Relaxed crystal structures

Cu2NiO3 (Cmmm), relaxed in r2SCAN+U:
{"group": "Cmmm", "cell": {"a": 3.833, "b": 3.912, "c": 10.12}, "sites": [["Cu", "4k", 0, 0, 0.3351], ["Ni", "2a", 0, 0, 0], ["O", "2b", 0.5, 0, 0], ["O", "4l", 0, 0.5, 0.3347]]}

Cu2NiO3 (C2/c), relaxed in r2SCAN+U:
{"group": "C2/c", "cell": {"a": 4.891, "b": 3.137, "c": 15.398, "beta": 100.73}, "sites": [["Ni", "4c", 0.25, 0.25, 0], ["Cu", "8f", 0.2233, 0.5921, 0.1649], ["O", "8f", 0.9505, 0.2778, 0.0772], ["O", "4e", 0, 0.3937, 0.25]]}

Cu2NiO3 (C2), relaxed in r2SCAN+U:
{"group": "C2", "cell": {"a": 4.894, "b": 3.139, "c": 45.552, "beta": 93.45}, "sites": [["O", "2a", 0, 0, 0], ["Ni", "4c", 0.6769, 0, 0.0264], ["O", "4c", 0.3539, -0.0001, 0.0529], ["Ni", "4c", 0.0307, 0.0002, 0.0793], ["O", "4c", 0.7078, -0.0011, 0.1057], ["Ni", "4c", 0.3838, 0.0006, 0.1322], ["O", "4c", 0.055, 0.0266, 0.1578], ["Cu", "4c", 0.7914, 0.842, 0.187], ["O", "4c", 0.533, 0.6467, 0.2153], ["Cu", "4c", 0.2785, 0.855, 0.2437], ["O", "4c", 0.0241, 0.0626, 0.2722], ["Cu", "4c", 0.7703, 0.8537, 0.3006], ["O", "4c", 0.5166, 0.6443, 0.3291], ["Cu", "4c", 0.2636, 0.8547, 0.3576], ["O", "4c", 0.0106, 0.0654, 0.3861], ["Cu", "4c", 0.7579, 0.8542, 0.4145], ["O", "4c", 0.5052, 0.643, 0.443], ["Cu", "4c", 0.2526, 0.8544, 0.4715], ["O", "2b", 0, 0.0659, 0.5]]}

Cu2NiO3 (P-1), relaxed in r2SCAN+U:
{"group": "P-1", "cell": {"a": 2.914, "b": 5.337, "c": 30.815, "alpha": 87.1, "beta": 90.06, "gamma": 89.85}, "sites": [["Ni", "2i", 0.7511, 0.0705, 0.0387], ["Ni", "2i", 0.2505, 0.5711, 0.0388], ["Ni", "2i", 0.7428, 0.7167, 0.1164], ["Ni", "2i", 0.2603, 0.2087, 0.1162], ["Cu", "2i", 0.7065, 0.3764, 0.1953], ["Cu", "2i", 0.1618, 0.8785, 0.1965], ["Cu", "2i", 0.3397, 0.0566, 0.2823], ["Cu", "2i", 0.853, 0.5559, 0.2816], ["Cu", "2i", -0.0666, 0.7337, 0.369], ["Cu", "2i", 0.4282, 0.2341, 0.3691], ["Cu", "2i", 0.4795, 0.4113, 0.4564], ["Cu", "2i", -0.019, 0.9113, 0.4563], ["O", "2i", 0.2499, 0.2513, 0.0006], ["O", "2i", 0.2523, 0.8888, 0.0762], ["O", "2i", 0.75, 0.3964, 0.0789], ["O", "2i", 0.2177, 0.5581, 0.1612], ["O", "2i", 0.777, 0.0267, 0.15], ["O", "2i", 0.2009, 0.1993, 0.2251], ["O", "2i", 0.3495, 0.7446, 0.2536], ["O", "2i", 0.4313, 0.9215, 0.3413], ["O", "2i", 0.3557, 0.3703, 0.3099], ["O", "2i", 0.4356, 0.5467, 0.3968], ["O", "2i", 0.4792, 0.0988, 0.4286], ["O", "2i", 0.4829, 0.7239, 0.484]]}

Cu2NiO3 (P-1), relaxed in r2SCAN+U:
{"group": "P-1", "cell": {"a": 2.897, "b": 5.394, "c": 30.617, "alpha": 85.98, "beta": 88.28, "gamma": 90.17}, "sites": [["Ni", "1a", 0, 0, 0], ["Ni", "1e", 0.5, 0.5, 0], ["Ni", "2i", 0.4741, 0.1304, 0.0784], ["Ni", "2i", 0.9753, 0.6361, 0.0777], ["Ni", "2i", 0.4366, 0.806, 0.1574], ["Cu", "2i", 0.9681, 0.2994, 0.156], ["Cu", "2i", 0.357, 0.4878, 0.2374], ["Cu", "2i", 0.8142, 0.9885, 0.2386], ["Cu", "2i", 0.9442, 0.1601, 0.3249], ["Cu", "2i", 0.4573, 0.6598, 0.3247], ["Cu", "2i", 0.492, 0.83, 0.4123], ["Cu", "2i", 0.9876, 0.3301, 0.4124], ["Cu", "1g", 0, 0.5, 0.5], ["Cu", "1f", 0.5, 0, 0.5], ["O", "2i", 0.9871, 0.3188, 0.0402], ["O", "2i", 0.4875, 0.8151, 0.0378], ["O", "2i", 0.9606, 0.9338, 0.1139], ["O", "2i", 0.463, 0.4667, 0.12], ["O", "2i", 0.8777, 0.6863, 0.2066], ["O", "2i", 0.4702, 0.1283, 0.1882], ["O", "2i", 0.841, 0.3013, 0.2661], ["O", "2i", 0.9662, 0.8523, 0.297], ["O", "2i", 0.9484, 0.4686, 0.3524], ["O", "2i", 0.0012, 0.022, 0.3848], ["O", "2i", 0.9829, 0.6384, 0.4398], ["O", "2i", 0.0093, 0.1919, 0.4725]]}

Cu2NiO3 (P-1), relaxed in r2SCAN+U:
{"group": "P-1", "cell": {"a": 2.84, "b": 5.716, "c": 7.443, "alpha": 103.3, "beta": 82.51, "gamma": 89.99}, "sites": [["Ni", "2i", 0.6793, 0.1691, 0.1654], ["Cu", "2i", 0.2149, 0.6671, 0.1626], ["Cu", "1f", 0.5, 0, 0.5], ["Cu", "1g", 0, 0.5, 0.5], ["O", "2i", 0.7415, 0.8122, 0.0398], ["O", "2i", 0.0674, 0.1497, 0.378], ["O", "2i", 0.6859, 0.5272, 0.2821]]}

Cu2NiO3 (P-1), relaxed in r2SCAN+U:
{"group": "P-1", "cell": {"a": 2.904, "b": 6.016, "c": 27.994, "alpha": 89.56, "beta": 90.12, "gamma": 89.71}, "sites": [["Ni", "2i", 0.2517, 0.1245, 0.0366], ["Ni", "2i", 0.2491, 0.6225, 0.0382], ["Ni", "2i", 0.7598, 0.3647, 0.1127], ["Ni", "2i", 0.7505, 0.8753, 0.1111], ["Cu", "2i", 0.3589, 0.1337, 0.1958], ["Cu", "2i", -0.0353, 0.6282, 0.1942], ["Cu", "2i", 0.4843, 0.3848, 0.2814], ["Cu", "2i", 0.9326, 0.8851, 0.2803], ["Cu", "2i", 0.4025, 0.6322, 0.3684], ["Cu", "2i", 0.9468, 0.1314, 0.3682], ["Cu", "2i", 0.4931, 0.8766, 0.4562], ["Cu", "2i", 0.9647, 0.3765, 0.4558], ["O", "2i", 0.7493, 0.3782, 0.0377], ["O", "2i", 0.7505, 0.8685, 0.0372], ["O", "2i", 0.2602, 0.1137, 0.1081], ["O", "2i", 0.2412, 0.6311, 0.1171], ["O", "2i", 0.8466, 0.3325, 0.1827], ["O", "2i", 0.8727, 0.9302, 0.2099], ["O", "2i", 0.9885, 0.58, 0.2634], ["O", "2i", 0.987, 0.1901, 0.3001], ["O", "2i", 0.8959, 0.8251, 0.3486], ["O", "2i", 0.9014, 0.4391, 0.3883], ["O", "2i", 0.994, 0.0691, 0.436], ["O", "2i", 0.9983, 0.6841, 0.4763]]}

Cu2NiO3 (C2/m), relaxed in r2SCAN+U:
{"group": "C2/m", "cell": {"a": 9.35, "b": 4.014, "c": 3.124, "beta": 96.88}, "sites": [["Ni", "2a", 0, 0, 0], ["O", "2b", 0, 0.5, 0], ["Cu", "4i", 0.1609, 0.5, 0.6451], ["O", "4i", 0.1533, 0, 0.5742]]}

Cu2NiO3 (P-1), relaxed in r2SCAN+U:
{"group": "P-1", "cell": {"a": 2.901, "b": 5.388, "c": 38.276, "alpha": 90.24, "beta": 90.72, "gamma": 90.14}, "sites": [["Ni", "2i", 0.2549, 0.0833, 0.031], ["Ni", "2i", 0.755, 0.5829, 0.0312], ["Ni", "2i", 0.7645, 0.2464, 0.0936], ["Ni", "2i", 0.2655, 0.7521, 0.093], ["Ni", "2i", 0.7629, 0.9553, 0.1567], ["Cu", "2i", 0.2938, 0.4482, 0.1555], ["Cu", "2i", 0.7193, 0.6708, 0.2204], ["Cu", "2i", 0.1771, 0.172, 0.2214], ["Cu", "2i", 0.3464, 0.3799, 0.2903], ["Cu", "2i", 0.8597, 0.8795, 0.2901], ["Cu", "2i", 0.9324, 0.0865, 0.36], ["Cu", "2i", 0.4271, 0.5866, 0.3601], ["Cu", "2i", 0.4705, 0.7933, 0.43], ["Cu", "2i", 0.9725, 0.2933, 0.43], ["Cu", "1f", 0.5, 0, 0.5], ["Cu", "1g", 0, 0.5, 0.5], ["O", "2i", 0.7501, 0.252, 0.0003], ["O", "2i", 0.2602, 0.418, 0.0631], ["O", "2i", 0.7596, 0.9154, 0.0613], ["O", "2i", 0.2671, 0.0649, 0.122], ["O", "2i", 0.7721, 0.6, 0.1267], ["O", "2i", 0.2262, 0.8562, 0.1959], ["O", "2i", 0.8106, 0.291, 0.1812], ["O", "2i", 0.2164, 0.4966, 0.2434], ["O", "2i", 0.356, 0.0602, 0.268], ["O", "2i", 0.3634, 0.7002, 0.3122], ["O", "2i", 0.4291, 0.2667, 0.338], ["O", "2i", 0.4358, 0.9067, 0.382], ["O", "2i", 0.4695, 0.4734, 0.4081], ["O", "2i", 0.4756, 0.1133, 0.4519], ["O", "2i", 0.497, 0.68, 0.4781]]}

Cu2NiO3 (Pmmn), relaxed in r2SCAN+U+rVV10:
{"group": "Pmmn", "origin": 2, "cell": {"a": 9.234, "b": 4.005, "c": 3.121}, "sites": [["Ni", "2a", 0.25, 0.25, 0.6494], ["Cu", "4f", 0.0858, 0.75, 0.1863], ["O", "4f", 0.0949, 0.25, 0.1366], ["O", "2b", 0.25, 0.75, 0.5646]]}

Cu2NiO3 (P-1), relaxed in r2SCAN+U+rVV10:
{"group": "P-1", "cell": {"a": 2.894, "b": 5.334, "c": 30.348, "alpha": 86.63, "beta": 82.49, "gamma": 89.81}, "sites": [["Ni", "1a", 0, 0, 0], ["Ni", "1e", 0.5, 0.5, 0], ["Ni", "2i", 0.391, 0.1348, 0.0796], ["Ni", "2i", 0.8934, 0.6389, 0.0788], ["Ni", "2i", 0.2725, 0.8085, 0.1596], ["Cu", "2i", 0.8002, 0.3032, 0.1586], ["Cu", "2i", 0.1214, 0.4892, 0.2405], ["Cu", "2i", 0.5916, 0.9909, 0.2415], ["Cu", "2i", 0.7513, 0.1611, 0.3271], ["Cu", "2i", 0.2544, 0.6605, 0.3268], ["Cu", "2i", 0.3792, 0.8304, 0.4134], ["Cu", "2i", 0.8786, 0.3305, 0.4135], ["Cu", "1g", 0, 0.5, 0.5], ["Cu", "1f", 0.5, 0, 0.5], ["O", "2i", 0.9446, 0.3202, 0.0406], ["O", "2i", 0.4475, 0.8171, 0.0386], ["O", "2i", 0.84, 0.9405, 0.1159], ["O", "2i", 0.3363, 0.4688, 0.1215], ["O", "2i", 0.6754, 0.6833, 0.208], ["O", "2i", 0.2685, 0.1327, 0.1921], ["O", "2i", 0.575, 0.3058, 0.2712], ["O", "2i", 0.7899, 0.8503, 0.2971], ["O", "2i", 0.7184, 0.4725, 0.3567], ["O", "2i", -0.0852, 0.0195, 0.3838], ["O", "2i", 0.8434, 0.6417, 0.443], ["O", "2i", 0.0358, 0.189, 0.4705]]}

Cu2NiO3 (P2/c), relaxed in r2SCAN+U:
{"group": "P2/c", "cell": {"a": 30.309, "b": 2.867, "c": 5.526, "beta": 91.25}, "sites": [["Cu", "2e", 0, 0.0001, 0.25], ["Cu", "2f", 0.5, 0.2502, 0.25], ["Cu", "4g", 0.0862, 0.4452, 0.0088], ["Cu", "4g", 0.1725, -0.0034, 0.2686], ["Cu", "4g", 0.2581, 0.3131, 0.0095], ["Ni", "4g", 0.3402, 0.2547, 0.7999], ["Ni", "4g", 0.4188, 0.2495, 0.4762], ["O", "4g", 0.0435, 0.0511, 0.5051], ["O", "4g", 0.1288, 0.0618, 0.5126], ["O", "4g", 0.215, 0.1618, 0.5229], ["O", "4g", 0.3027, 0.2216, 0.4835], ["O", "4g", 0.3795, 0.2517, 0.1383], ["O", "4g", 0.4563, 0.2498, 0.794]]}
